Relaxed point defects in Co10GeB3 (Fm-3m)

Each is one defect in a periodic cell, named by the atoms that it adds and removes. Nearby atoms may have rearranged, and its site needn't be the most stable one. Unless it was free, the lattice is the bulk crystal's, which may come from another functional.

Rh in place of one Ge atom (B24Co80Ge7Rh, net moment 98.6 μB), relaxed in r2SCAN:
112
Lattice="0 0 -10.333 10.333 0 0 0 -10.333 0" pbc="T T T"
Co 1.742 -8.591 -10.32
Co 8.605 -8.603 -10.327
Co 3.425 -6.909 -10.316
Co 6.902 -6.897 -10.329
Co 3.438 -3.432 -10.328
Co 1.731 -1.73 -10.328
Co 8.605 -1.729 -10.331
Co 3.968 -9.13 -9.131
Co 6.413 -9.095 -9.095
Co 1.204 -6.366 -9.131
Co 9.092 -6.404 -9.094
Co 1.24 -3.921 -9.095
Co 9.096 -3.926 -9.095
Co 3.931 -1.242 -9.094
Co 6.408 -1.238 -9.095
Co 1.743 -10.319 -8.591
Co 8.605 -10.327 -8.604
Co 0.017 -8.591 -8.591
Co 5.155 -6.908 -8.59
Co 3.426 -5.18 -8.589
Co 6.902 -5.168 -8.6
Co 5.165 -3.432 -8.601
Co 0.006 -1.73 -8.603
B 10.322 -5.149 -8.05
B 5.184 -0.012 -8.048
Rh 2.589 -7.746 -7.748
Ge 7.747 -7.747 -7.748
Ge 2.588 -2.584 -7.748
Ge 7.749 -2.583 -7.749
B 5.183 -5.151 -7.451
B 10.322 -0.013 -7.446
Co 3.426 -10.315 -6.909
Co 6.902 -10.329 -6.897
Co 5.156 -8.59 -6.908
Co 0.019 -6.908 -6.908
Co 1.743 -5.177 -6.907
Co 8.605 -5.172 -6.895
Co 0.005 -3.433 -6.896
Co 5.163 -1.73 -6.896
Co 1.204 -9.13 -6.367
Co 9.091 -9.093 -6.404
Co 3.968 -6.366 -6.366
Co 6.412 -6.401 -6.402
Co 3.932 -3.923 -6.402
Co 6.408 -3.926 -6.402
Co 1.241 -1.243 -6.404
Co 9.096 -1.238 -6.404
Co 3.426 -8.589 -5.18
Co 6.902 -8.6 -5.168
B 10.322 -8.05 -5.15
B 5.183 -7.45 -5.152
Co 1.743 -6.907 -5.178
Co 8.605 -6.895 -5.172
B 2.885 -5.151 -5.152
B 7.445 -5.161 -5.162
Co 1.733 -3.433 -5.168
Co 8.605 -3.435 -5.167
B 5.173 -2.887 -5.163
B 0 -2.276 -5.163
Co 3.439 -1.73 -5.171
Co 6.899 -1.729 -5.166
B 2.285 -0.013 -5.151
B 8.056 -0.001 -5.163
Co 1.24 -9.094 -3.921
Co 9.096 -9.094 -3.927
Co 3.932 -6.402 -3.923
Co 6.408 -6.402 -3.927
Co 3.932 -3.926 -3.927
Co 6.407 -3.927 -3.927
Co 1.24 -1.238 -3.927
Co 9.097 -1.237 -3.928
Co 3.438 -10.328 -3.433
Co 5.164 -8.601 -3.433
Co 0.005 -6.895 -3.433
Co 1.733 -5.168 -3.434
Co 8.605 -5.167 -3.435
Co 0.001 -3.435 -3.435
Co 5.166 -1.729 -3.435
Co 6.899 0.001 -3.435
B 5.172 -5.162 -2.887
B -0.001 -0.002 -2.891
Ge 2.589 -7.747 -2.583
Ge 7.749 -7.748 -2.583
Ge 2.586 -2.583 -2.583
Ge 7.751 -2.582 -2.582
B 0 -5.162 -2.276
B 5.172 -0.001 -2.278
Co 1.731 -10.329 -1.73
Co 8.605 -10.331 -1.729
Co 0.005 -8.603 -1.73
Co 5.163 -6.896 -1.731
Co 3.438 -5.171 -1.731
Co 6.9 -5.166 -1.73
Co 5.167 -3.434 -1.73
Co 0.002 -1.729 -1.729
Co 3.931 -9.094 -1.242
Co 6.408 -9.095 -1.238
Co 1.24 -6.403 -1.243
Co 9.096 -6.403 -1.238
Co 1.239 -3.926 -1.238
Co 9.097 -3.928 -1.237
Co 3.931 -1.238 -1.238
Co 6.406 -1.237 -1.238
B 5.184 -8.047 -0.013
B 10.322 -7.446 -0.014
B 2.286 -5.15 -0.013
B 8.055 -5.163 -0.001
Co 6.9 -3.434 0.001
B 10.332 -2.891 -0.003
B 5.172 -2.278 -0.002
B 2.887 -0.012 -0.014
B 7.443 -0.003 -0.003

Rh in place of one B atom (B23Co80Ge8Rh, net moment 97.3 μB), relaxed in r2SCAN:
112
Lattice="0 0 -10.333 10.333 0 0 0 -10.333 0" pbc="T T T"
Co 6.354 -9.089 -9.089
Co 1.189 -6.384 -9.136
Co 9.082 -6.411 -9.106
Co 1.189 -3.949 -9.136
Co 9.082 -3.922 -9.106
Co 6.354 -1.244 -9.089
Co 3.804 -8.717 -8.717
Co 3.804 -1.616 -8.717
Co 1.879 0 -8.652
Co 0.021 -8.636 -8.636
Co 5.24 -6.838 -8.617
Co 3.428 -5.166 -8.585
Co 6.937 -5.166 -8.587
Co 5.24 -3.495 -8.617
Co 0.021 -1.697 -8.636
Co 8.573 0 -8.604
B 5.071 0 -8.091
B 10.31 -5.166 -8.045
Ge 7.767 -7.761 -7.761
Ge 7.767 -2.572 -7.761
Ge 2.297 -7.533 -7.533
Ge 2.297 -2.8 -7.533
B 10.325 0 -7.484
B 5.172 -5.166 -7.411
Co 10.287 -6.934 -6.934
Co 1.718 -5.166 -6.907
Co 8.605 -5.166 -6.898
Co 10.287 -3.399 -6.934
Co 6.881 0 -6.899
Co 5.24 -8.617 -6.838
Co 5.24 -1.716 -6.838
Co 3.461 0 -6.826
Co 1.189 -9.136 -6.384
Co 9.082 -9.106 -6.411
Co 3.951 -6.4 -6.4
Co 6.426 -6.405 -6.405
Co 3.951 -3.933 -6.4
Co 6.426 -3.927 -6.405
Co 1.189 -1.197 -6.384
Co 9.082 -1.227 -6.411
Co 3.428 -8.585 -5.166
Co 6.937 -8.587 -5.166
B 10.31 -8.045 -5.166
B 5.172 -7.411 -5.166
Co 1.718 -6.907 -5.166
Co 8.605 -6.898 -5.166
B 2.879 -5.166 -5.166
B 7.468 -5.166 -5.166
Co 1.718 -3.426 -5.166
Co 8.605 -3.435 -5.166
B 5.172 -2.922 -5.166
B 10.31 -2.287 -5.166
Co 3.428 -1.748 -5.166
Co 6.937 -1.746 -5.166
B 2.248 0 -5.166
B 8.066 0 -5.166
Co 1.189 -9.136 -3.949
Co 9.082 -9.106 -3.922
Co 3.951 -6.4 -3.933
Co 6.426 -6.405 -3.927
Co 3.951 -3.933 -3.933
Co 6.426 -3.927 -3.927
Co 1.189 -1.197 -3.949
Co 9.082 -1.227 -3.922
Co 5.24 -8.617 -3.495
Co 5.24 -1.716 -3.495
Co 3.461 0 -3.507
Co 10.287 -6.934 -3.399
Co 1.718 -5.166 -3.426
Co 8.605 -5.166 -3.435
Co 10.287 -3.399 -3.399
Co 6.881 0 -3.434
B 5.172 -5.166 -2.922
Ge 2.297 -7.533 -2.8
Ge 2.297 -2.8 -2.8
B 10.325 0 -2.849
Ge 7.767 -7.761 -2.572
Ge 7.767 -2.572 -2.572
B 10.31 -5.166 -2.287
B 5.071 0 -2.242
Co 0.021 -8.636 -1.697
Co 5.24 -6.838 -1.716
Co 3.428 -5.166 -1.748
Co 6.937 -5.166 -1.746
Co 5.24 -3.495 -1.716
Co 0.021 -1.697 -1.697
Co 1.879 0 -1.681
Co 8.573 0 -1.729
Co 3.804 -8.717 -1.616
Co 3.804 -1.616 -1.616
Co 6.354 -9.089 -1.244
Co 1.189 -6.384 -1.197
Co 9.082 -6.411 -1.227
Co 1.189 -3.949 -1.197
Co 9.082 -3.922 -1.227
Co 6.354 -1.244 -1.244
Co 1.879 -8.652 0
Co 8.573 -8.604 0
B 5.071 -8.091 0
B 10.325 -7.484 0
Co 6.881 -6.899 0
Co 3.461 -6.826 0
B 2.248 -5.166 0
B 8.066 -5.166 0
Co 3.461 -3.507 0
Co 6.881 -3.434 0
B 10.325 -2.849 0
B 5.071 -2.242 0
Co 1.879 -1.681 0
Co 8.573 -1.729 0
Rh 4.414 0 0
B 7.429 0 0
